Relaxed surfaces of InSbTe3 (R3m)

Miller indices refer to the conventional cell with roughly a = 4.3 Å, c = 31.4 Å. A slab's termination, or an adsorbate's site, needn't be the most stable one. Unless it was free, the lattice is the bulk crystal's, which may come from another functional.

A (0001) slab (2 In, 2 Sb and 6 Te atoms), relaxed in r2SCAN with the first 4 atoms held:
10
Lattice="4.2983 0 0 -2.1492 3.7225 0 0 0 31.8953" pbc="T T F"
In 0 0 12.777
Te 2.149 1.241 14.262
Te 0 2.482 17.634
Sb 0 0 19.307
Te 0 0 7.169
Sb 2.149 1.241 8.843
Te 0 2.482 10.829
Te 2.149 1.241 21.294
In 0 2.482 23.251
Te 0 0 24.713

A (11-20) slab (6 In, 6 Sb and 18 Te atoms), relaxed in r2SCAN with the first 10 atoms held:
30
Lattice="7.4449 0 0 2.4816 10.4638 0 0 0 25.0859" pbc="T T F"
In 7.445 0.02 11.468
Te 4.963 1.505 11.468
Te 2.482 4.877 11.468
Sb 7.445 6.55 11.468
Te 4.963 8.551 11.468
In 3.722 0.02 13.618
Te 1.241 1.505 13.618
Te 6.204 4.877 13.618
Sb 3.722 6.55 13.618
Te 8.686 8.551 13.618
Te 5.224 1.408 6.681
Te 2.462 5.103 7.147
Te 4.735 8.953 7.238
Sb 7.619 6.616 7.282
In 7.438 0.117 7.65
In 3.744 0.495 8.93
Te 6.113 5.044 9.13
Sb 3.704 6.755 9.205
Te 8.447 8.581 9.268
Te 1.233 1.835 9.513
Te 4.956 1.835 15.572
Te 4.724 8.581 15.818
Sb 7.426 6.755 15.881
Te 2.391 5.044 15.956
In 7.467 0.495 16.156
In 3.716 0.117 17.436
Sb 3.896 6.616 17.804
Te 8.457 8.953 17.848
Te 6.184 5.103 17.939
Te 1.502 1.408 18.405

A (0 1 -1 11) slab (6 In, 6 Sb and 18 Te atoms), relaxed in r2SCAN with the first 14 atoms held:
30
Lattice="4.2983 0 0 2.1492 17.1985 0 0 0 28.2723" pbc="T T F"
In 2.149 1.913 11.62
Te 4.298 9.791 11.7
Te 4.298 3.801 12.043
Sb 2.149 11.794 12.272
Te 4.298 13.996 13.105
In 2.149 16.157 13.885
Te 2.149 6.837 13.964
Te 2.149 0.846 14.308
Sb 4.298 8.84 14.537
Te 2.149 11.042 15.37
In 4.298 13.203 16.149
Te 4.298 3.883 16.229
Te 2.149 15.091 16.573
Sb 2.149 5.885 16.802
Te 4.298 15.553 7.222
Sb 4.298 0.433 7.944
Te 2.149 2.516 8.718
Te 2.149 6.67 8.92
Te 2.149 12.566 9.404
In 4.298 5.072 9.549
Sb 4.298 14.576 9.902
Te 2.149 16.834 10.684
Te 4.298 8.156 17.556
Te 2.149 0.875 18.387
In 2.149 10.264 18.576
Sb 4.298 2.712 18.868
Te 4.298 12.144 18.878
Te 2.149 5.132 19.958
In 4.298 7.139 20.268
Te 2.149 8.967 21.158

A (01-18) slab (6 In, 6 Sb and 18 Te atoms), relaxed in r2SCAN with the first 10 atoms held:
30
Lattice="4.2983 0 0 0 14.4232 0 0 0 29.1229" pbc="T T F"
Te 0 13.597 12.571
Sb 2.149 1.241 12.822
Te 0 3.547 13.299
In 2.149 5.803 13.73
Te 0 7.734 13.851
Te 2.149 11.035 15.272
Sb 0 13.102 15.523
Te 2.149 0.985 16
In 0 3.241 16.43
Te 2.149 5.172 16.552
Te 0 4.401 7.284
Sb 2.149 6.535 7.691
Te 0 12.922 7.988
Te 0 8.784 8.136
In 2.149 11.41 8.819
Te 2.149 1.706 9.844
Sb 0 3.756 10.088
Te 2.149 6.179 10.509
In 0 8.575 11.018
Te 2.149 10.475 11.467
Te 0 8.534 18.027
Sb 2.149 10.596 18.358
Te 0 12.973 18.661
Te 0 2.662 19.313
In 2.149 0.756 19.359
Te 2.149 5.878 20.653
Sb 0 7.76 20.812
Te 2.149 10.363 21.508
In 0 12.414 21.5
Te 2.149 14.338 22.127
